Relaxed structures from a DFT study of C on Ga's site at the As core of the 90° Shockley partial in GaAs (F-43m)

They can include metastable forms and reference structures, such as a clean host or a free molecule. Learned potentials proposed many of the starting structures, and made any amorphous part.

The defect in the dipole's cell (As288CGa287, charge -3), relaxed in r2SCAN:
576
Lattice="19.6274 -19.6999 0.0151 21.968 19.6999 -0.0305 0 0 16.0337" pbc="T T T"
Ga 22.71 -16.001 0.04
As 15.678 -13.542 0.03
As 22.616 -13.541 0.028
Ga 17.995 -12.718 0.03
Ga 24.896 -12.677 0.014
As 10.975 -10.264 0.018
As 17.973 -10.253 0.022
As 24.872 -10.234 0.012
Ga 13.31 -9.431 0.008
Ga 20.293 -9.432 0.018
As 20.338 -6.973 0.017
As 27.19 -7.002 0.01
Ga 8.599 -6.121 0.022
Ga 15.706 -6.143 0.013
Ga 22.658 -6.143 0.011
As 8.509 -3.662 0.029
As 15.84 -3.684 0.008
Ga 3.821 -2.873 0.036
Ga 18.204 -2.869 0.014
As 18.529 -0.423 0.011
As 25.358 -0.409 0
As 38.265 -0.435 0.041
Ga 20.855 0.418 -0.002
As 35.436 2.838 0.029
As 7.628 2.884 -0.004
As 21.137 2.868 0
As 14.352 3.013 -0.002
Ga 37.75 3.692 0.031
Ga 16.636 3.759 0.003
As 23.586 6.148 -0.007
As 16.706 6.194 -0.005
Ga 32.922 6.937 -0.018
Ga 19.003 6.996 0
As 12.127 9.441 -0.012
As 19.023 9.442 -0.001
As 25.953 9.415 -0.01
Ga 14.433 10.22 -0.016
Ga 28.278 10.245 -0.018
Ga 21.326 10.26 -0.003
As 14.411 12.65 -0.019
As 21.289 12.711 -0.001
As 28.252 12.715 -0.012
Ga 16.697 13.474 -0.021
Ga 23.593 13.532 -0.001
As 23.49 15.986 0.004
Ga 18.866 16.802 0.002
As 20.423 -16.835 0.054
As 3.481 -0.419 0.12
Ga 1.143 0.407 0.096
Ga 7.916 0.4 0.072
As 32.405 -0.625 0.322
Ga 13.878 0.63 0.282
Ga 11.64 0.618 1.318
As 34.602 -0.633 1.661
As 12.246 -3.57 1.863
Ga 35.055 -3.036 1.945
Ga 28.471 -2.86 1.929
As 10.965 2.94 1.907
Ga 27.002 3.616 1.944
As 19.147 -13.559 2.035
As 26.045 -13.497 2.001
Ga 14.446 -12.78 2.031
Ga 21.454 -12.726 2.03
As 14.46 -10.285 2.022
As 21.433 -10.268 2.022
As 28.301 -10.241 1.997
Ga 9.815 -9.402 2.026
Ga 16.792 -9.449 2.028
Ga 23.736 -9.427 2.021
Ga 30.592 -9.439 1.987
As 16.844 -6.975 2.031
As 23.775 -6.976 2.018
As 30.57 -6.997 1.975
As 9.831 -6.905 2.022
Ga 32.888 -6.314 2.014
Ga 19.183 -6.157 2.023
Ga 26.082 -6.154 2.014
Ga 12.18 -6.056 1.953
As 32.801 -3.911 1.985
As 5.036 -3.682 2.043
As 19.335 -3.697 2.021
As 26.183 -3.704 2.02
Ga 21.689 -2.863 2.001
Ga 14.689 -2.807 1.991
As 21.925 -0.411 2.027
As 28.726 -0.424 1.967
Ga 17.493 0.414 2.04
Ga 24.263 0.425 2.011
Ga 31.028 0.392 2.023
As 31.624 2.801 2.006
As 4.243 2.869 2.022
As 17.713 2.873 2.009
As 24.614 2.865 1.993
Ga 34.065 3.559 1.997
Ga 20.022 3.697 2.012
Ga 6.491 3.76 1.976
Ga 13.207 3.833 1.977
As 27.085 6.102 1.976
As 34.073 6.065 1.989
As 20.128 6.154 2.006
As 13.266 6.253 2.003
Ga 29.421 6.943 1.975
Ga 8.701 7.027 1.956
Ga 15.574 6.992 1.999
Ga 22.445 6.974 2.002
As 15.581 9.424 1.991
As 22.477 9.433 2.003
As 29.457 9.43 1.988
Ga 17.871 10.25 2.005
Ga 24.798 10.249 2
As 17.831 12.693 2.004
As 24.77 12.712 2.004
Ga 20.119 13.524 2.001
Ga 27.087 13.554 2.004
As 20.011 15.967 2.009
Ga 22.289 16.805 2.006
As 21.958 19.255 2.033
As 16.946 -16.888 2.056
Ga 19.243 -16.019 2.059
Ga 7.353 -2.796 2.079
As 15.204 -0.393 2.069
Ga 39.224 0.335 2.148
Ga 4.675 0.42 2.098
As 7.055 -0.339 2.223
As 11.755 -0.358 3.645
Ga 11.198 -2.751 3.925
Ga 9.854 3.812 3.936
As 9.843 6.243 3.949
As 20.441 -16.845 4.042
Ga 22.725 -15.998 4.039
As 15.596 -13.667 4.032
As 22.619 -13.543 4.028
Ga 17.932 -12.79 4.033
Ga 24.909 -12.704 4.019
As 10.974 -10.273 4.029
As 17.942 -10.31 4.026
As 24.879 -10.251 4.018
Ga 20.265 -9.467 4.024
Ga 13.296 -9.406 4.015
Ga 27.174 -9.424 4.006
As 20.322 -7.002 4.022
As 27.196 -6.981 4.015
As 13.325 -6.91 3.993
Ga 22.64 -6.156 4.021
Ga 29.496 -6.175 4.006
Ga 15.68 -6.117 4.031
Ga 8.678 -6.01 4.034
As 22.775 -3.701 4.02
As 29.543 -3.734 3.965
As 36.224 -3.73 3.999
As 15.787 -3.648 4.038
As 8.709 -3.5 4.044
Ga 31.839 -2.958 4.008
Ga 3.788 -2.889 4.035
Ga 18.173 -2.855 4.024
Ga 25.091 -2.856 4.027
As 31.996 -0.494 4.019
As 37.912 -0.457 4.035
As 3.46 -0.432 4.039
As 25.367 -0.41 4.015
Ga 34.331 0.323 4.017
Ga 1.134 0.392 4.032
Ga 27.701 0.413 4.015
As 35.18 2.687 4.011
As 14.279 2.885 3.968
As 21.15 2.866 4.015
As 28.095 2.852 4.01
As 7.573 3.001 4.004
Ga 37.638 3.522 4.011
Ga 16.579 3.691 4.008
Ga 23.492 3.695 4.012
Ga 30.476 3.662 4.013
As 16.678 6.147 4.008
As 30.561 6.131 4.007
As 23.598 6.155 4.007
Ga 32.915 6.926 4.004
Ga 18.982 6.966 4.011
Ga 25.942 6.951 3.997
Ga 12.127 7.05 3.997
As 19.007 9.42 4.009
As 25.978 9.429 4
As 12.114 9.479 3.989
Ga 14.438 10.201 3.998
Ga 21.312 10.245 4.008
Ga 28.306 10.282 4.001
As 14.419 12.618 3.993
As 21.272 12.698 4.008
As 28.313 12.771 4.002
Ga 16.672 13.525 4
Ga 23.578 13.515 4.007
As 23.462 15.968 4.009
Ga 18.871 16.883 3.998
As 18.491 -0.408 4.094
Ga 14.051 0.406 4.058
Ga 20.83 0.416 4.054
Ga 8.084 0.614 4.307
Ga 10.318 0.61 5.343
Ga 39.249 0.332 5.909
As 10.941 2.938 5.917
As 16.945 -16.891 6.031
Ga 19.243 -16.024 6.027
As 19.148 -13.562 6.032
As 26.039 -13.499 6.035
Ga 14.442 -12.783 6.027
Ga 21.455 -12.729 6.029
As 14.458 -10.29 6.012
As 21.431 -10.269 6.028
As 28.302 -10.248 6.004
Ga 16.79 -9.459 6.025
Ga 30.596 -9.451 6.016
Ga 9.816 -9.402 6.034
Ga 23.734 -9.427 6.018
As 16.845 -6.989 6.019
As 23.773 -6.975 6.023
As 30.586 -7.029 6.017
As 9.832 -6.907 6.036
Ga 32.896 -6.322 6.005
Ga 19.18 -6.168 6.023
Ga 12.178 -6.058 6.016
Ga 26.079 -6.146 6.019
As 32.867 -3.922 5.993
As 5.011 -3.71 6.027
As 19.316 -3.71 6.02
As 26.187 -3.698 6.025
As 12.239 -3.568 6.016
Ga 21.651 -2.869 6.024
Ga 28.498 -2.882 6.024
Ga 7.313 -2.816 6.026
As 21.964 -0.423 6.032
Ga 24.288 0.425 6.032
Ga 31.019 0.384 6.019
As 31.621 2.795 6.019
As 4.233 2.873 6.03
As 17.692 2.866 6.02
As 24.616 2.871 6.029
Ga 34.06 3.555 6.026
Ga 13.225 3.746 5.979
Ga 20.016 3.682 6.019
Ga 6.492 3.76 6.032
As 20.125 6.143 6.014
As 27.079 6.136 6.025
As 34.07 6.062 6.021
As 13.244 6.202 5.996
Ga 8.7 7.016 5.967
Ga 15.551 6.98 6.011
Ga 22.444 6.965 6.015
Ga 29.423 6.951 6.035
As 15.563 9.42 6.018
As 22.474 9.423 6.011
As 29.457 9.436 6.018
Ga 17.857 10.25 6.008
Ga 24.797 10.23 6.011
As 17.817 12.697 6.008
As 24.762 12.693 6.007
Ga 20.11 13.528 6.011
Ga 27.074 13.533 6.002
As 19.991 15.972 6.005
Ga 22.279 16.809 6.011
As 22.001 19.266 6.011
Ga 35.095 -3.028 6.061
Ga 14.653 -2.781 6.07
As 6.765 -0.404 6.106
As 28.716 -0.433 6.055
Ga 4.485 0.408 6.071
Ga 17.31 0.42 6.093
Ga 26.987 3.667 6.054
As 14.919 -0.326 6.212
As 34.604 -0.635 6.365
As 10.206 -0.385 7.647
As 32.405 -0.639 7.712
Ga 10.822 -2.776 7.923
Ga 9.869 3.788 7.936
As 20.423 -16.836 8.039
Ga 22.71 -16 8.04
As 15.673 -13.546 8.032
As 22.617 -13.541 8.034
Ga 17.99 -12.722 8.035
Ga 24.897 -12.674 8.025
As 10.976 -10.263 8.041
As 17.966 -10.258 8.034
As 24.874 -10.232 8.023
Ga 13.31 -9.431 8.019
Ga 20.285 -9.439 8.032
Ga 27.174 -9.42 8.006
As 13.359 -6.951 7.998
As 20.325 -6.981 8.034
As 27.201 -6.982 8.015
Ga 22.641 -6.152 8.029
Ga 29.499 -6.165 8.024
Ga 8.6 -6.121 8.042
Ga 15.708 -6.144 8.028
As 8.511 -3.662 8.045
As 15.846 -3.686 8.028
As 22.764 -3.699 8.033
Ga 31.836 -3.014 7.991
Ga 3.819 -2.873 8.043
Ga 18.213 -2.872 8.04
Ga 25.078 -2.857 8.027
As 18.53 -0.425 8.033
As 25.352 -0.418 8.043
As 38.255 -0.436 8.004
Ga 20.856 0.412 8.03
As 35.426 2.833 7.999
As 7.629 2.886 8.012
As 21.143 2.862 8.03
As 14.352 3.016 8.012
Ga 23.485 3.686 8.041
Ga 37.741 3.689 7.991
Ga 16.637 3.761 8.021
As 23.588 6.145 8.027
As 30.585 6.084 8.045
As 9.837 6.225 7.968
As 16.706 6.197 8.016
Ga 25.93 6.937 8.045
Ga 32.921 6.939 8.027
Ga 12.125 7.033 8.002
Ga 19.003 6.997 8.014
As 19.021 9.444 8.01
As 25.956 9.408 8.027
As 12.109 9.474 8.016
Ga 14.42 10.236 8.023
Ga 28.279 10.244 8.028
Ga 21.324 10.26 8.014
As 14.39 12.668 8.036
As 21.285 12.711 8.01
As 28.253 12.714 8.016
Ga 16.68 13.485 8.032
Ga 23.591 13.53 8.01
As 23.487 15.984 8.006
Ga 18.838 16.801 8.019
As 36.209 -3.783 8.086
As 29.528 -3.737 8.079
As 3.481 -0.419 8.115
Ga 27.71 0.33 8.144
Ga 1.144 0.407 8.056
Ga 7.916 0.401 8.087
Ga 35.956 0.407 8.1
As 28.136 2.795 8.056
Ga 30.543 3.585 8.072
Ga 13.878 0.632 8.297
Ga 11.639 0.621 9.333
As 12.246 -3.571 9.88
As 10.963 2.944 9.922
As 16.972 -16.822 10.039
Ga 19.273 -15.995 10.044
As 19.167 -13.537 10.04
As 26.047 -13.491 10.015
Ga 14.504 -12.715 10.043
Ga 21.469 -12.717 10.037
As 21.439 -10.261 10.035
As 14.487 -10.239 10.034
As 28.31 -10.227 10.008
Ga 16.816 -9.419 10.043
Ga 23.739 -9.428 10.032
Ga 30.6 -9.402 10.042
As 16.856 -6.953 10.049
As 23.771 -6.982 10.031
As 9.832 -6.904 10.04
Ga 26.076 -6.168 10.02
Ga 12.181 -6.057 9.969
Ga 19.194 -6.144 10.045
As 26.17 -3.731 10.017
Ga 14.689 -2.809 10.007
As 29.036 -0.5 9.98
Ga 39.336 0.425 10.01
As 31.921 2.74 9.987
As 4.236 2.876 10.031
As 17.709 2.87 10.025
As 24.632 2.855 10.046
Ga 20.015 3.696 10.03
Ga 34.228 3.656 10.015
Ga 6.488 3.765 9.989
Ga 13.204 3.837 9.99
As 34.154 6.134 10.017
As 20.125 6.153 10.019
As 13.263 6.258 10.015
Ga 8.704 7.039 9.968
Ga 15.57 7.001 10.02
Ga 22.44 6.977 10.026
As 15.577 9.435 10.02
As 22.476 9.436 10.02
As 29.464 9.414 10.031
Ga 17.875 10.242 10.021
Ga 24.795 10.257 10.023
As 17.842 12.681 10.025
As 24.769 12.72 10.019
Ga 20.125 13.526 10.016
Ga 27.086 13.563 10.022
As 20.021 15.975 10.012
Ga 22.3 16.808 10.009
As 22.015 19.269 10.02
Ga 9.816 -9.401 10.052
As 30.578 -6.954 10.069
Ga 32.882 -6.188 10.055
As 32.78 -3.76 10.113
As 5.035 -3.674 10.055
As 19.343 -3.688 10.062
Ga 21.697 -2.859 10.066
Ga 35.053 -2.894 10.079
Ga 7.353 -2.792 10.093
Ga 28.424 -2.817 10.114
As 15.2 -0.394 10.084
As 21.931 -0.409 10.062
As 34.93 -0.433 10.107
Ga 32.557 0.291 10.064
Ga 4.666 0.426 10.103
Ga 17.489 0.412 10.058
Ga 24.276 0.411 10.058
Ga 27.037 3.595 10.093
As 27.096 6.088 10.052
Ga 29.44 6.917 10.058
As 7.048 -0.335 10.235
As 11.749 -0.357 11.66
Ga 11.194 -2.75 11.94
As 15.703 -13.522 12.048
As 22.619 -13.54 12.044
Ga 18.015 -12.705 12.049
Ga 24.908 -12.71 12.036
As 10.984 -10.271 12.047
As 24.872 -10.261 12.034
As 17.988 -10.245 12.044
Ga 27.168 -9.456 12.021
Ga 13.306 -9.394 12.032
Ga 20.304 -9.427 12.043
As 20.351 -6.97 12.043
As 27.17 -7.024 12.025
As 13.328 -6.901 12.011
Ga 15.685 -6.109 12.05
Ga 22.669 -6.137 12.041
As 36.254 -3.747 12.031
Ga 3.794 -2.879 12.049
As 25.447 -0.415 12.026
As 38.317 -0.411 12.047
Ga 27.892 0.142 12.034
Ga 1.147 0.419 12.047
Ga 36.027 0.452 12.034
As 14.275 2.881 11.979
As 21.139 2.87 12.035
As 35.477 2.877 12.029
As 7.567 3.006 12.021
Ga 30.677 3.439 12.037
Ga 16.573 3.687 12.021
Ga 23.479 3.694 12.032
Ga 37.78 3.717 12.027
Ga 9.85 3.816 11.952
As 30.629 5.995 12.026
As 16.677 6.142 12.02
As 9.844 6.249 11.964
As 23.592 6.158 12.026
Ga 32.941 6.927 12.021
Ga 12.133 7.046 12.015
Ga 18.981 6.96 12.024
Ga 25.932 6.967 12.025
As 19.014 9.41 12.02
As 25.974 9.443 12.022
As 12.129 9.474 12.014
Ga 14.436 10.245 12.02
Ga 21.314 10.248 12.022
Ga 28.305 10.293 12.019
As 14.417 12.677 12.017
As 21.28 12.702 12.02
As 28.311 12.78 12.019
Ga 16.697 13.511 12.021
Ga 23.582 13.527 12.02
As 23.469 15.982 12.02
Ga 18.881 16.823 12.018
As 20.433 -16.825 12.057
Ga 22.724 -15.995 12.056
Ga 29.433 -6.173 12.104
Ga 8.677 -6.006 12.05
As 22.855 -3.691 12.072
As 15.784 -3.641 12.06
As 8.705 -3.495 12.059
Ga 18.17 -2.851 12.051
Ga 25.197 -2.84 12.051
Ga 31.658 -2.831 12.129
As 3.465 -0.421 12.056
As 18.486 -0.405 12.114
As 31.344 -0.435 12.072
Ga 14.046 0.403 12.073
Ga 20.823 0.421 12.074
As 28.237 2.668 12.069
As 29.347 -3.718 12.316
Ga 8.075 0.617 12.323
Ga 10.311 0.61 13.358
As 10.937 2.937 13.932
Ga 14.507 -12.713 14.049
As 14.489 -10.239 14.034
As 21.455 -10.244 14.048
As 28.312 -10.247 14.023
Ga 30.616 -9.461 14.039
Ga 9.816 -9.403 14.043
Ga 16.819 -9.425 14.046
Ga 23.761 -9.403 14.037
As 16.862 -6.963 14.04
As 30.622 -7.036 14.037
As 23.811 -6.94 14.043
Ga 32.909 -6.219 14.03
Ga 12.177 -6.058 14.035
Ga 19.198 -6.149 14.043
Ga 26.138 -6.133 14.036
As 32.885 -3.79 14.004
As 5.008 -3.701 14.045
As 19.336 -3.696 14.04
As 26.458 -3.654 14.049
As 12.232 -3.568 14.033
Ga 21.678 -2.862 14.039
Ga 35.127 -2.898 14.02
Ga 7.312 -2.812 14.044
As 28.901 -0.982 14.047
As 21.975 -0.416 14.04
As 34.956 -0.439 13.97
Ga 32.605 0.3 14.028
Ga 24.307 0.415 14.007
As 17.682 2.866 14.035
As 24.635 2.863 14.02
Ga 27.029 3.628 13.987
Ga 13.226 3.735 13.994
Ga 20.002 3.686 14.032
Ga 34.246 3.665 14.044
As 20.118 6.146 14.031
As 27.093 6.109 14.013
As 34.158 6.139 14.027
As 13.249 6.187 14.008
Ga 29.441 6.921 13.991
Ga 8.705 7.015 13.988
Ga 15.552 6.975 14.019
Ga 22.434 6.971 14.025
As 15.573 9.416 14.016
As 22.471 9.429 14.025
As 29.464 9.417 14.011
Ga 17.872 10.232 14.02
Ga 24.789 10.248 14.022
As 17.846 12.674 14.014
As 24.759 12.708 14.023
Ga 20.129 13.527 14.026
Ga 27.072 13.545 14.016
As 20.026 15.979 14.027
Ga 22.308 16.815 14.034
As 16.978 -16.821 14.079
Ga 19.279 -15.994 14.072
As 19.175 -13.531 14.059
As 26.04 -13.497 14.055
Ga 21.479 -12.707 14.054
As 9.83 -6.907 14.051
C 28.434 -3 14.051
Ga 14.643 -2.78 14.088
As 6.758 -0.399 14.128
Ga 4.476 0.412 14.1
Ga 17.302 0.421 14.109
Ga 39.366 0.427 14.074
As 31.946 2.746 14.075
As 4.224 2.877 14.054
Ga 6.488 3.761 14.052
As 22.063 19.281 14.055
As 14.912 -0.326 14.229
As 10.205 -0.385 15.664
As 29.403 -3.681 15.778
Ga 10.819 -2.775 15.94
Ga 27.735 0.231 15.876
Ga 27.175 -9.442 16.028
As 13.357 -6.952 16.018
Ga 29.465 -6.165 15.98
As 36.25 -3.793 16.005
As 22.835 -3.694 16.02
Ga 31.783 -2.978 15.995
Ga 25.175 -2.845 16.021
Ga 35.969 0.412 15.971
As 28.162 2.725 15.959
Ga 30.555 3.577 15.978
Ga 23.479 3.688 16.018
Ga 9.868 3.783 15.954
As 30.585 6.078 16.001
As 9.838 6.219 15.988
Ga 25.926 6.946 16.014
Ga 12.133 7.008 16.015
